Relaxed structures from a DFT study of these cases:
- a 2-atom Cu cluster on bare β-Mo2N(001)
- a single Cu adatom on bare β-Mo2N(001)
- a 3-atom Cu cluster on bare β-Mo2N(001)
- a 4-atom Cu cluster on bare β-Mo2N(001)
- a 5-atom Cu cluster on bare β-Mo2N(001)
- a 6-atom Cu cluster on bare β-Mo2N(001)

They can include metastable forms and reference structures, such as a clean host or a free molecule. Learned potentials proposed many of the starting structures, and made any amorphous part.

A slab (Cu5Mo64N32, net moment 2.1 μB), relaxed in r2SCAN+rVV10 with the first 48 atoms held:
101
Lattice="12.0144 0 0 0 12.0144 0 0 0 24.9" pbc="T T F"
Mo 3.004 0 2
Mo 9.011 0 2
Mo 0 3.004 2
Mo 6.007 3.004 2
Mo 3.004 6.007 2
Mo 9.011 6.007 2
Mo 0 9.011 2
Mo 6.007 9.011 2
N 4.505 1.502 2.11
N 10.513 1.502 2.11
N 1.502 4.505 2.11
N 7.509 4.505 2.11
N 4.505 7.509 2.11
N 10.513 7.509 2.11
N 1.502 10.513 2.11
N 7.509 10.513 2.11
Mo 0 0 2.221
Mo 6.007 0 2.221
Mo 3.004 3.004 2.221
Mo 9.011 3.004 2.221
Mo 0 6.007 2.221
Mo 6.007 6.007 2.221
Mo 3.004 9.011 2.221
Mo 9.011 9.011 2.221
Mo 1.502 1.502 3.975
Mo 7.509 1.502 3.975
Mo 4.505 4.505 3.975
Mo 10.513 4.505 3.975
Mo 1.502 7.509 3.975
Mo 7.509 7.509 3.975
Mo 4.505 10.513 3.975
Mo 10.513 10.513 3.975
N 3.004 0 4.085
N 9.011 0 4.085
N 0 3.004 4.085
N 6.007 3.004 4.085
N 3.004 6.007 4.085
N 9.011 6.007 4.085
N 0 9.011 4.085
N 6.007 9.011 4.085
Mo 4.505 1.502 4.196
Mo 10.513 1.502 4.196
Mo 1.502 4.505 4.196
Mo 7.509 4.505 4.196
Mo 4.505 7.509 4.196
Mo 10.513 7.509 4.196
Mo 1.502 10.513 4.196
Mo 7.509 10.513 4.196
Mo 6.006 6.006 5.913
N 1.504 1.504 6.071
N 7.513 1.495 6.083
N 4.506 4.506 6.063
N 10.517 4.498 6.082
N 1.495 7.513 6.083
N 7.506 7.506 6.063
N 4.498 10.517 6.082
N 10.508 10.508 6.072
Mo 0 0 6.165
Mo 3.015 3.015 6.182
Mo 9.041 2.973 6.163
Mo 12.013 6.007 6.168
Mo 2.973 9.041 6.163
Mo 8.998 8.998 6.184
Mo 6.007 12.013 6.168
Mo 9.019 0 6.299
Mo 5.973 2.962 6.271
Mo 12.013 2.995 6.299
Mo 2.962 5.973 6.271
Mo 9.051 6.041 6.271
Mo 0 9.019 6.299
Mo 6.041 9.051 6.271
Mo 2.995 12.013 6.299
N 6.007 6.007 7.915
Mo 4.554 1.531 8.037
Mo 10.524 1.49 7.967
Mo 7.502 4.511 7.97
Mo 1.531 4.554 8.037
Mo 4.511 7.502 7.97
Mo 10.485 7.463 8.037
Mo 1.49 10.523 7.967
Mo 7.463 10.485 8.037
Mo 1.488 1.488 8.052
Mo 7.478 1.549 8.083
Mo 4.433 4.434 8.093
Mo 10.467 4.537 8.082
Mo 1.549 7.477 8.083
Mo 7.582 7.582 8.092
Mo 4.537 10.467 8.082
Mo 10.527 10.527 8.053
N 6.008 0 8.312
N 2.944 2.944 8.345
N 9.067 2.948 8.309
N 0 6.008 8.312
N 2.948 9.067 8.308
N 9.07 9.07 8.347
N 0 0 8.378
Cu 6.056 3.302 9.685
Cu 8.713 5.957 9.682
Cu 3.302 6.056 9.685
Cu 5.957 8.713 9.682
Cu 6.008 6.008 9.91

A slab (Cu5Mo64N32), relaxed in RPBE with the first 48 atoms held:
101
Lattice="12.0144 0 0 0 12.0144 0 0 0 24.9" pbc="T T F"
Mo 3.004 0 2
Mo 9.011 0 2
Mo 0 3.004 2
Mo 6.007 3.004 2
Mo 3.004 6.007 2
Mo 9.011 6.007 2
Mo 0 9.011 2
Mo 6.007 9.011 2
N 4.505 1.502 2.11
N 10.513 1.502 2.11
N 1.502 4.505 2.11
N 7.509 4.505 2.11
N 4.505 7.509 2.11
N 10.513 7.509 2.11
N 1.502 10.513 2.11
N 7.509 10.513 2.11
Mo 0 0 2.221
Mo 6.007 0 2.221
Mo 3.004 3.004 2.221
Mo 9.011 3.004 2.221
Mo 0 6.007 2.221
Mo 6.007 6.007 2.221
Mo 3.004 9.011 2.221
Mo 9.011 9.011 2.221
Mo 1.502 1.502 3.975
Mo 7.509 1.502 3.975
Mo 4.505 4.505 3.975
Mo 10.513 4.505 3.975
Mo 1.502 7.509 3.975
Mo 7.509 7.509 3.975
Mo 4.505 10.513 3.975
Mo 10.513 10.513 3.975
N 3.004 0 4.085
N 9.011 0 4.085
N 0 3.004 4.085
N 6.007 3.004 4.085
N 3.004 6.007 4.085
N 9.011 6.007 4.085
N 0 9.011 4.085
N 6.007 9.011 4.085
Mo 4.505 1.502 4.196
Mo 10.513 1.502 4.196
Mo 1.502 4.505 4.196
Mo 7.509 4.505 4.196
Mo 4.505 7.509 4.196
Mo 10.513 7.509 4.196
Mo 1.502 10.513 4.196
Mo 7.509 10.513 4.196
Mo 6.007 6.007 6.03
N 1.506 1.506 6.125
N 7.513 1.497 6.136
N 4.503 4.503 6.106
N 10.517 4.502 6.136
N 1.497 7.513 6.136
N 7.511 7.511 6.106
N 4.502 10.517 6.136
N 10.509 10.509 6.125
Mo 0 0 6.237
Mo 9.027 2.987 6.245
Mo 2.987 9.027 6.245
Mo 6.007 0 6.258
Mo 3.018 3.018 6.26
Mo 5.989 2.978 6.323
Mo 0 6.007 6.258
Mo 2.978 5.989 6.323
Mo 9.037 6.025 6.323
Mo 6.025 9.037 6.323
Mo 8.996 8.996 6.26
Mo 2.997 0 6.351
Mo 9.017 0 6.351
Mo 0 2.998 6.351
Mo 0 9.017 6.351
Mo 1.483 1.483 8.129
Mo 4.544 1.53 8.115
Mo 10.523 1.492 8.063
Mo 1.53 4.544 8.115
Mo 7.512 4.503 8.09
N 6.007 6.007 8.058
Mo 4.503 7.512 8.09
Mo 10.485 7.47 8.115
Mo 1.492 10.523 8.064
Mo 7.47 10.485 8.115
Mo 10.531 10.531 8.129
Mo 7.478 1.539 8.161
Mo 4.447 4.447 8.169
Mo 10.476 4.537 8.161
Mo 1.539 7.478 8.161
Mo 7.568 7.568 8.168
Mo 4.537 10.476 8.161
N 6.007 0 8.438
N 2.95 2.95 8.447
N 9.065 2.95 8.427
N 0 6.007 8.438
N 2.95 9.065 8.427
N 9.065 9.065 8.446
N 0 0 8.495
Cu 6.042 3.3 9.897
Cu 3.3 6.042 9.897
Cu 8.714 5.973 9.897
Cu 5.973 8.714 9.897
Cu 6.007 6.007 10.134

A slab (Cu5Mo64N32, net moment 0.2 μB), relaxed in r2SCAN+rVV10 with the first 48 atoms held:
101
Lattice="12.0144 0 0 0 12.0144 0 0 0 24.9" pbc="T T F"
Mo 3.004 0 2
Mo 9.011 0 2
Mo 0 3.004 2
Mo 6.007 3.004 2
Mo 3.004 6.007 2
Mo 9.011 6.007 2
Mo 0 9.011 2
Mo 6.007 9.011 2
N 4.505 1.502 2.11
N 10.513 1.502 2.11
N 1.502 4.505 2.11
N 7.509 4.505 2.11
N 4.505 7.509 2.11
N 10.513 7.509 2.11
N 1.502 10.513 2.11
N 7.509 10.513 2.11
Mo 0 0 2.221
Mo 6.007 0 2.221
Mo 3.004 3.004 2.221
Mo 9.011 3.004 2.221
Mo 0 6.007 2.221
Mo 6.007 6.007 2.221
Mo 3.004 9.011 2.221
Mo 9.011 9.011 2.221
Mo 1.502 1.502 3.975
Mo 7.509 1.502 3.975
Mo 4.505 4.505 3.975
Mo 10.513 4.505 3.975
Mo 1.502 7.509 3.975
Mo 7.509 7.509 3.975
Mo 4.505 10.513 3.975
Mo 10.513 10.513 3.975
N 3.004 0 4.085
N 9.011 0 4.085
N 0 3.004 4.085
N 6.007 3.004 4.085
N 3.004 6.007 4.085
N 9.011 6.007 4.085
N 0 9.011 4.085
N 6.007 9.011 4.085
Mo 4.505 1.502 4.196
Mo 10.513 1.502 4.196
Mo 1.502 4.505 4.196
Mo 7.509 4.505 4.196
Mo 4.505 7.509 4.196
Mo 10.513 7.509 4.196
Mo 1.502 10.513 4.196
Mo 7.509 10.513 4.196
N 1.501 1.496 6.089
N 7.511 1.5 6.08
Mo 9.02 2.995 6.063
N 4.503 4.503 6.058
N 10.51 4.503 6.055
Mo 12.003 6.014 6.071
N 1.496 7.507 6.082
N 7.505 7.511 6.089
N 4.503 10.511 6.079
N 10.51 10.51 6.068
Mo 0.011 0.005 6.179
Mo 6.026 0.015 6.192
Mo 3.005 2.981 6.158
Mo 6.003 6.03 6.16
Mo 2.985 8.996 6.192
Mo 9 9.005 6.179
Mo 5.985 2.987 6.289
Mo 12.001 2.991 6.286
Mo 3.023 6.021 6.289
Mo 9.024 6.02 6.287
Mo 0.01 9.029 6.3
Mo 5.994 9.022 6.295
Mo 3.013 11.999 6.295
Mo 8.999 11.994 6.299
Mo 4.501 1.497 7.961
Mo 10.545 1.516 8.02
Mo 1.532 4.491 7.986
Mo 4.508 4.505 8.041
Mo 7.479 4.515 7.984
Mo 4.508 7.511 7.962
Mo 10.476 7.497 8.021
Mo 1.505 10.505 7.968
Mo 7.503 10.519 7.967
Mo 1.473 1.517 8.091
Mo 7.443 1.46 8.084
N 9.008 2.942 8.115
Mo 10.519 4.512 8.114
N 0.003 6.075 8.127
Mo 7.537 7.495 8.091
Mo 1.569 7.552 8.085
Mo 4.505 10.512 8.062
Mo 10.512 10.516 8.055
N 3.055 2.982 8.313
N 5.957 6.029 8.315
N 8.988 9.067 8.337
N 0.023 11.96 8.338
N 3.032 9.036 8.402
N 5.979 11.989 8.401
Cu 0.029 3.105 9.641
Cu 8.976 5.905 9.637
Cu 8.619 3.387 10.015
Cu 0.442 5.623 10.022
Cu 10.525 4.523 10.81

A slab (Cu5Mo64N32), relaxed in RPBE with the first 48 atoms held:
101
Lattice="12.0144 0 0 0 12.0144 0 0 0 24.9" pbc="T T F"
Mo 3.004 0 2
Mo 9.011 0 2
Mo 0 3.004 2
Mo 6.007 3.004 2
Mo 3.004 6.007 2
Mo 9.011 6.007 2
Mo 0 9.011 2
Mo 6.007 9.011 2
N 4.505 1.502 2.11
N 10.513 1.502 2.11
N 1.502 4.505 2.11
N 7.509 4.505 2.11
N 4.505 7.509 2.11
N 10.513 7.509 2.11
N 1.502 10.513 2.11
N 7.509 10.513 2.11
Mo 0 0 2.221
Mo 6.007 0 2.221
Mo 3.004 3.004 2.221
Mo 9.011 3.004 2.221
Mo 0 6.007 2.221
Mo 6.007 6.007 2.221
Mo 3.004 9.011 2.221
Mo 9.011 9.011 2.221
Mo 1.502 1.502 3.975
Mo 7.509 1.502 3.975
Mo 4.505 4.505 3.975
Mo 10.513 4.505 3.975
Mo 1.502 7.509 3.975
Mo 7.509 7.509 3.975
Mo 4.505 10.513 3.975
Mo 10.513 10.513 3.975
N 3.004 0 4.085
N 9.011 0 4.085
N 0 3.004 4.085
N 6.007 3.004 4.085
N 3.004 6.007 4.085
N 9.011 6.007 4.085
N 0 9.011 4.085
N 6.007 9.011 4.085
Mo 4.505 1.502 4.196
Mo 10.513 1.502 4.196
Mo 1.502 4.505 4.196
Mo 7.509 4.505 4.196
Mo 4.505 7.509 4.196
Mo 10.513 7.509 4.196
Mo 1.502 10.513 4.196
Mo 7.509 10.513 4.196
N 1.503 1.502 6.137
N 7.519 1.507 6.125
N 4.506 4.508 6.128
N 10.514 4.509 6.116
Mo -0.001 6.011 6.113
N 1.503 7.51 6.119
N 7.508 7.507 6.134
N 4.501 10.509 6.124
N 10.508 10.517 6.117
Mo 0.007 0.008 6.25
Mo 6.014 -0.001 6.237
Mo 3.015 2.987 6.242
Mo 6.011 6.009 6.245
Mo 8.996 9.008 6.243
Mo 6.01 3 6.341
Mo 9.032 3.024 6.26
Mo 11.991 2.984 6.344
Mo 3.02 6.024 6.334
Mo 2.986 8.985 6.262
Mo 6.002 9.026 6.338
Mo 12.01 9.022 6.34
Mo 3.01 12.002 6.34
Mo 9.006 12.007 6.349
Mo 9.001 5.999 6.354
Mo 4.517 1.494 8.051
Mo 7.465 1.477 8.128
Mo 10.555 1.52 8.117
Mo 1.525 4.501 8.093
Mo 4.487 4.524 8.15
Mo 7.514 4.527 8.113
Mo 4.484 7.486 8.104
Mo 10.506 7.519 8.083
Mo 1.5 10.514 8.058
Mo 4.514 10.516 8.128
Mo 7.503 10.52 8.056
Mo 10.518 10.502 8.125
Mo 1.476 1.508 8.163
Mo 10.44 4.433 8.225
N 11.978 6.036 8.18
Mo 7.512 7.517 8.162
Mo 1.544 7.551 8.17
N 3.06 2.949 8.418
N 8.939 2.921 8.418
N 5.997 6.015 8.414
N 8.988 9.069 8.441
N 0.008 11.974 8.447
N 3.019 9.058 8.474
N 5.996 11.995 8.492
Cu 0.084 3.076 9.835
Cu 9.032 6.069 9.798
Cu 2.852 5.982 9.855
Cu 0.391 5.673 10.233
Cu 10.389 4.428 10.909

A slab (Cu6Mo64N32), relaxed in PBEsol with the first 48 atoms held:
102
Lattice="12.0144 0 0 0 12.0144 0 0 0 24.9" pbc="T T F"
Mo 3.004 0 2
Mo 9.011 0 2
Mo 0 3.004 2
Mo 6.007 3.004 2
Mo 3.004 6.007 2
Mo 9.011 6.007 2
Mo 0 9.011 2
Mo 6.007 9.011 2
N 4.505 1.502 2.11
N 10.513 1.502 2.11
N 1.502 4.505 2.11
N 7.509 4.505 2.11
N 4.505 7.509 2.11
N 10.513 7.509 2.11
N 1.502 10.513 2.11
N 7.509 10.513 2.11
Mo 0 0 2.221
Mo 6.007 0 2.221
Mo 3.004 3.004 2.221
Mo 9.011 3.004 2.221
Mo 0 6.007 2.221
Mo 6.007 6.007 2.221
Mo 3.004 9.011 2.221
Mo 9.011 9.011 2.221
Mo 1.502 1.502 3.975
Mo 7.509 1.502 3.975
Mo 4.505 4.505 3.975
Mo 10.513 4.505 3.975
Mo 1.502 7.509 3.975
Mo 7.509 7.509 3.975
Mo 4.505 10.513 3.975
Mo 10.513 10.513 3.975
N 3.004 0 4.085
N 9.011 0 4.085
N 0 3.004 4.085
N 6.007 3.004 4.085
N 3.004 6.007 4.085
N 9.011 6.007 4.085
N 0 9.011 4.085
N 6.007 9.011 4.085
Mo 4.505 1.502 4.196
Mo 10.513 1.502 4.196
Mo 1.502 4.505 4.196
Mo 7.509 4.505 4.196
Mo 4.505 7.509 4.196
Mo 10.513 7.509 4.196
Mo 1.502 10.513 4.196
Mo 7.509 10.513 4.196
N 7.51 7.51 6.048
Mo 9.013 9.013 5.971
N 10.517 10.517 6.044
N 1.503 1.503 6.052
N 7.504 1.504 6.066
Mo 3.005 3.006 6.147
N 4.51 4.51 6.054
N 10.514 4.503 6.064
N 1.504 7.504 6.066
N 4.503 10.514 6.064
Mo 5.98 0.023 6.15
Mo 9.033 0.031 6.239
Mo 9.011 3.004 6.154
Mo 0.023 5.98 6.15
Mo 6.021 6.021 6.162
Mo 0.031 9.033 6.239
Mo 3.004 9.011 6.155
Mo 12.006 12.006 6.152
Mo 3.008 0.017 6.253
Mo 0.018 3.008 6.253
Mo 5.994 2.996 6.257
Mo 2.995 5.995 6.257
Mo 8.98 5.976 6.252
Mo 5.976 8.98 6.252
Mo 1.513 1.514 8.022
Mo 4.496 1.511 7.953
Mo 10.482 1.486 8.002
Mo 1.511 4.496 7.953
Mo 4.482 4.481 8.024
Mo 7.536 4.51 8.008
Mo 4.511 7.537 8.008
Mo 10.515 7.509 7.977
N 8.993 8.993 7.976
Mo 1.486 10.482 8.002
Mo 7.509 10.516 7.977
Mo 7.532 1.467 8.056
Mo 10.508 4.52 8.053
Mo 7.427 7.427 8.104
Mo 1.466 7.532 8.056
Mo 4.521 10.507 8.053
Mo 10.582 10.582 8.063
N 0.051 0.051 8.29
N 5.957 0.054 8.274
N 2.997 2.997 8.33
N 9.014 2.998 8.271
N 5.936 5.936 8.282
N 0.054 5.957 8.274
N 2.998 9.014 8.272
Cu 9.068 6.093 9.572
Cu 11.832 8.994 9.611
Cu 6.096 9.068 9.573
Cu 8.994 11.834 9.61
Cu 9.264 9.273 9.935
Cu 7.663 7.66 10.657

A slab (Cu6Mo64N32), relaxed in PBEsol with the first 48 atoms held:
102
Lattice="12.0144 0 0 0 12.0144 0 0 0 24.9" pbc="T T F"
Mo 3.004 0 2
Mo 9.011 0 2
Mo 0 3.004 2
Mo 6.007 3.004 2
Mo 3.004 6.007 2
Mo 9.011 6.007 2
Mo 0 9.011 2
Mo 6.007 9.011 2
N 4.505 1.502 2.11
N 10.513 1.502 2.11
N 1.502 4.505 2.11
N 7.509 4.505 2.11
N 4.505 7.509 2.11
N 10.513 7.509 2.11
N 1.502 10.513 2.11
N 7.509 10.513 2.11
Mo 0 0 2.221
Mo 6.007 0 2.221
Mo 3.004 3.004 2.221
Mo 9.011 3.004 2.221
Mo 0 6.007 2.221
Mo 6.007 6.007 2.221
Mo 3.004 9.011 2.221
Mo 9.011 9.011 2.221
Mo 1.502 1.502 3.975
Mo 7.509 1.502 3.975
Mo 4.505 4.505 3.975
Mo 10.513 4.505 3.975
Mo 1.502 7.509 3.975
Mo 7.509 7.509 3.975
Mo 4.505 10.513 3.975
Mo 10.513 10.513 3.975
N 3.004 0 4.085
N 9.011 0 4.085
N 0 3.004 4.085
N 6.007 3.004 4.085
N 3.004 6.007 4.085
N 9.011 6.007 4.085
N 0 9.011 4.085
N 6.007 9.011 4.085
Mo 4.505 1.502 4.196
Mo 10.513 1.502 4.196
Mo 1.502 4.505 4.196
Mo 7.509 4.505 4.196
Mo 4.505 7.509 4.196
Mo 10.513 7.509 4.196
Mo 1.502 10.513 4.196
Mo 7.509 10.513 4.196
Mo 6.011 6.004 5.993
Mo 0 -0.001 6.141
N 1.505 1.504 6.053
N 7.514 1.496 6.061
Mo 9.027 2.987 6.149
N 4.51 4.501 6.052
N 10.517 4.499 6.061
Mo 0.002 6.003 6.145
N 1.498 7.512 6.059
N 7.514 7.505 6.051
Mo 2.975 9.039 6.132
N 4.502 10.516 6.059
N 10.51 10.509 6.052
Mo 6.01 12.013 6.145
Mo 3.013 3.021 6.162
Mo 2.978 5.985 6.239
Mo 6.028 9.035 6.239
Mo 8.993 9.001 6.161
Mo 9.023 -0.001 6.256
Mo -0.001 2.99 6.255
Mo 5.993 2.972 6.251
Mo 9.041 6.019 6.252
Mo 0.011 9.029 6.253
Mo 2.983 12.002 6.254
Mo 10.526 1.485 7.941
Mo 1.494 10.522 7.944
Mo 1.489 1.49 8.019
Mo 4.526 1.508 7.988
Mo 7.495 1.508 8.049
Mo 1.527 4.541 7.996
Mo 7.52 4.492 8.031
Mo 10.507 4.517 8.049
N 6.017 5.995 7.996
Mo 1.53 7.481 8.043
Mo 4.488 7.526 7.965
Mo 10.506 7.488 7.987
Mo 4.533 10.483 8.043
Mo 7.474 10.489 7.995
Mo 10.524 10.522 8.019
Mo 4.438 4.445 8.068
Mo 7.569 7.572 8.067
N 9.081 2.933 8.26
N 2.951 2.953 8.294
N 0.007 6.007 8.263
N 2.948 9.065 8.257
N 9.059 9.061 8.293
N 0.002 12.01 8.325
N 6.006 12.007 8.265
Cu 5.974 3.042 9.561
Cu 8.973 6.037 9.559
Cu 3.188 6.061 9.609
Cu 5.955 8.827 9.608
Cu 5.688 6.327 9.955
Cu 7.316 4.697 10.573

A slab (Cu6Mo64N32), relaxed in PBEsol with the first 48 atoms held:
102
Lattice="12.0144 0 0 0 12.0144 0 0 0 24.9" pbc="T T F"
Mo 3.004 0 2
Mo 9.011 0 2
Mo 0 3.004 2
Mo 6.007 3.004 2
Mo 3.004 6.007 2
Mo 9.011 6.007 2
Mo 0 9.011 2
Mo 6.007 9.011 2
N 4.505 1.502 2.11
N 10.513 1.502 2.11
N 1.502 4.505 2.11
N 7.509 4.505 2.11
N 4.505 7.509 2.11
N 10.513 7.509 2.11
N 1.502 10.513 2.11
N 7.509 10.513 2.11
Mo 0 0 2.221
Mo 6.007 0 2.221
Mo 3.004 3.004 2.221
Mo 9.011 3.004 2.221
Mo 0 6.007 2.221
Mo 6.007 6.007 2.221
Mo 3.004 9.011 2.221
Mo 9.011 9.011 2.221
Mo 1.502 1.502 3.975
Mo 7.509 1.502 3.975
Mo 4.505 4.505 3.975
Mo 10.513 4.505 3.975
Mo 1.502 7.509 3.975
Mo 7.509 7.509 3.975
Mo 4.505 10.513 3.975
Mo 10.513 10.513 3.975
N 3.004 0 4.085
N 9.011 0 4.085
N 0 3.004 4.085
N 6.007 3.004 4.085
N 3.004 6.007 4.085
N 9.011 6.007 4.085
N 0 9.011 4.085
N 6.007 9.011 4.085
Mo 4.505 1.502 4.196
Mo 10.513 1.502 4.196
Mo 1.502 4.505 4.196
Mo 7.509 4.505 4.196
Mo 4.505 7.509 4.196
Mo 10.513 7.509 4.196
Mo 1.502 10.513 4.196
Mo 7.509 10.513 4.196
Mo 6.011 6.004 5.989
Mo 0 0 6.141
Mo 6.01 0 6.144
N 1.503 1.505 6.052
N 7.514 1.498 6.062
N 4.508 4.502 6.051
N 10.516 4.5 6.062
Mo 0 6.004 6.144
N 1.497 7.514 6.06
N 7.513 7.506 6.051
Mo 2.973 9.042 6.134
N 4.501 10.517 6.06
N 10.51 10.511 6.052
Mo 3.012 3.022 6.161
Mo 9.028 2.986 6.151
Mo 2.976 5.986 6.24
Mo 6.029 9.038 6.24
Mo 8.993 9.002 6.161
Mo 9.023 0.003 6.257
Mo 5.992 2.974 6.252
Mo 12.011 2.991 6.257
Mo 9.04 6.023 6.252
Mo 0.012 9.032 6.254
Mo 2.982 12.003 6.254
Mo 10.528 1.486 7.941
Mo 1.491 10.523 7.944
Mo 1.491 1.493 8.018
Mo 4.528 1.511 7.985
Mo 7.494 1.513 8.049
Mo 1.524 4.544 7.991
Mo 7.519 4.496 8.034
Mo 10.502 4.521 8.05
N 6.016 5.998 7.992
Mo 1.531 7.485 8.042
Mo 4.492 7.523 7.964
Mo 10.504 7.486 7.985
Mo 4.53 10.483 8.042
Mo 7.47 10.491 7.991
Mo 10.521 10.524 8.018
Mo 4.437 4.445 8.065
Mo 7.57 7.578 8.065
N 9.081 2.933 8.261
N 2.951 2.957 8.293
N 0.006 6.009 8.263
N 2.948 9.066 8.26
N 9.058 9.063 8.292
N 0.002 12.012 8.325
N 6.005 12.008 8.262
Cu 5.97 3.047 9.561
Cu 8.967 6.044 9.562
Cu 3.195 6.061 9.609
Cu 5.954 8.82 9.608
Cu 5.716 6.301 9.948
Cu 7.343 4.671 10.58

A slab (Cu6Mo64N32), relaxed in PBEsol with the first 48 atoms held:
102
Lattice="12.0144 0 0 0 12.0144 0 0 0 24.9" pbc="T T F"
Mo 3.004 0 2
Mo 9.011 0 2
Mo 0 3.004 2
Mo 6.007 3.004 2
Mo 3.004 6.007 2
Mo 9.011 6.007 2
Mo 0 9.011 2
Mo 6.007 9.011 2
N 4.505 1.502 2.11
N 10.513 1.502 2.11
N 1.502 4.505 2.11
N 7.509 4.505 2.11
N 4.505 7.509 2.11
N 10.513 7.509 2.11
N 1.502 10.513 2.11
N 7.509 10.513 2.11
Mo 0 0 2.221
Mo 6.007 0 2.221
Mo 3.004 3.004 2.221
Mo 9.011 3.004 2.221
Mo 0 6.007 2.221
Mo 6.007 6.007 2.221
Mo 3.004 9.011 2.221
Mo 9.011 9.011 2.221
Mo 1.502 1.502 3.975
Mo 7.509 1.502 3.975
Mo 4.505 4.505 3.975
Mo 10.513 4.505 3.975
Mo 1.502 7.509 3.975
Mo 7.509 7.509 3.975
Mo 4.505 10.513 3.975
Mo 10.513 10.513 3.975
N 3.004 0 4.085
N 9.011 0 4.085
N 0 3.004 4.085
N 6.007 3.004 4.085
N 3.004 6.007 4.085
N 9.011 6.007 4.085
N 0 9.011 4.085
N 6.007 9.011 4.085
Mo 4.505 1.502 4.196
Mo 10.513 1.502 4.196
Mo 1.502 4.505 4.196
Mo 7.509 4.505 4.196
Mo 4.505 7.509 4.196
Mo 10.513 7.509 4.196
Mo 1.502 10.513 4.196
Mo 7.509 10.513 4.196
N 10.511 4.504 6.049
N 1.503 1.493 6.072
N 7.508 1.506 6.053
Mo 8.998 3.035 6.117
N 4.503 4.505 6.054
Mo 12.002 6 6.134
N 1.501 7.507 6.055
N 7.511 7.51 6.073
N 4.507 10.514 6.059
N 10.518 10.514 6.061
Mo 6.015 0.013 6.166
Mo 2.997 2.989 6.156
Mo 6.014 6.015 6.159
Mo 3.004 9.006 6.154
Mo 9.014 9.006 6.162
Mo 0.033 12.005 6.169
Mo 8.984 11.984 6.249
Mo 0.032 3.03 6.255
Mo 5.994 2.994 6.266
Mo 3.03 6.029 6.258
Mo 9.017 6.022 6.266
Mo 0.002 9.018 6.266
Mo 6.002 9.02 6.264
Mo 3.014 12.009 6.264
Mo 4.504 1.496 7.946
Mo 10.484 1.468 7.864
Mo 4.503 7.51 7.939
Mo 7.495 10.501 7.94
Mo 7.474 1.461 8.031
Mo 1.497 4.481 7.986
Mo 4.524 4.506 8.024
Mo 7.49 4.509 7.988
Mo 1.528 7.546 8.023
Mo 10.496 7.501 7.993
Mo 1.512 10.494 7.956
Mo 4.501 10.507 8.028
Mo 10.494 10.514 8.037
Mo 1.516 1.543 8.083
Mo 10.576 4.576 8.09
Mo 7.517 7.498 8.063
N 8.948 2.995 8.222
N 0.065 6.069 8.236
N 3.062 3.005 8.288
N 5.966 6.028 8.301
N 3.026 9.014 8.332
N 8.991 9.042 8.297
N 5.987 11.992 8.331
N 0.043 11.934 8.351
Cu 0.107 3.088 9.642
Cu 9.022 5.975 9.569
Cu 9.657 2.66 10.001
Cu 11.585 0.792 10.056
Cu 10.695 4.705 10.727
Cu 11.204 2.466 11.719

A slab (Cu6Mo64N32, net moment 2 μB), relaxed in r2SCAN+rVV10 with the first 48 atoms held:
102
Lattice="12.0144 0 0 0 12.0144 0 0 0 24.9" pbc="T T F"
Mo 3.004 0 2
Mo 9.011 0 2
Mo 0 3.004 2
Mo 6.007 3.004 2
Mo 3.004 6.007 2
Mo 9.011 6.007 2
Mo 0 9.011 2
Mo 6.007 9.011 2
N 4.505 1.502 2.11
N 10.513 1.502 2.11
N 1.502 4.505 2.11
N 7.509 4.505 2.11
N 4.505 7.509 2.11
N 10.513 7.509 2.11
N 1.502 10.513 2.11
N 7.509 10.513 2.11
Mo 0 0 2.221
Mo 6.007 0 2.221
Mo 3.004 3.004 2.221
Mo 9.011 3.004 2.221
Mo 0 6.007 2.221
Mo 6.007 6.007 2.221
Mo 3.004 9.011 2.221
Mo 9.011 9.011 2.221
Mo 1.502 1.502 3.975
Mo 7.509 1.502 3.975
Mo 4.505 4.505 3.975
Mo 10.513 4.505 3.975
Mo 1.502 7.509 3.975
Mo 7.509 7.509 3.975
Mo 4.505 10.513 3.975
Mo 10.513 10.513 3.975
N 3.004 0 4.085
N 9.011 0 4.085
N 0 3.004 4.085
N 6.007 3.004 4.085
N 3.004 6.007 4.085
N 9.011 6.007 4.085
N 0 9.011 4.085
N 6.007 9.011 4.085
Mo 4.505 1.502 4.196
Mo 10.513 1.502 4.196
Mo 1.502 4.505 4.196
Mo 7.509 4.505 4.196
Mo 4.505 7.509 4.196
Mo 10.513 7.509 4.196
Mo 1.502 10.513 4.196
Mo 7.509 10.513 4.196
Mo 6.01 6.002 5.972
N 1.505 1.507 6.067
N 7.512 1.497 6.076
N 4.51 4.504 6.068
N 10.513 4.499 6.075
N 1.495 7.512 6.074
N 7.507 7.501 6.068
Mo 2.969 9.044 6.146
N 4.499 10.516 6.073
N 10.504 10.506 6.068
Mo -0.001 0.001 6.159
Mo 6.008 0.001 6.154
Mo 3.016 3.027 6.183
Mo 9.031 2.983 6.164
Mo 12.01 6.006 6.154
Mo 8.986 8.997 6.184
Mo 9.024 -0.001 6.286
Mo -0.001 2.99 6.287
Mo 5.986 2.968 6.284
Mo 2.969 5.982 6.271
Mo 9.046 6.029 6.284
Mo 0.005 9.032 6.284
Mo 6.032 9.045 6.271
Mo 2.982 12.007 6.284
Mo 1.487 1.489 8.048
Mo 4.529 1.515 8.023
Mo 10.529 1.487 7.961
Mo 1.524 4.546 8.025
Mo 7.515 4.5 8.049
N 6.018 5.999 7.982
Mo 4.494 7.52 7.979
Mo 10.502 7.488 8.025
Mo 1.492 10.522 7.964
Mo 7.471 10.493 8.027
Mo 10.526 10.529 8.048
Mo 7.492 1.516 8.078
Mo 4.431 4.436 8.099
Mo 10.499 4.523 8.078
Mo 1.535 7.482 8.07
Mo 7.58 7.586 8.099
Mo 4.533 10.481 8.069
N 2.936 2.947 8.342
N 9.086 2.929 8.292
N 0.005 6.012 8.293
N 2.946 9.069 8.296
N 9.068 9.079 8.344
N 6.003 12.01 8.293
N 0.004 12.011 8.376
Cu 5.977 3.057 9.6
Cu 8.959 6.039 9.599
Cu 3.202 6.062 9.652
Cu 5.952 8.814 9.65
Cu 5.695 6.322 9.982
Cu 7.317 4.699 10.617
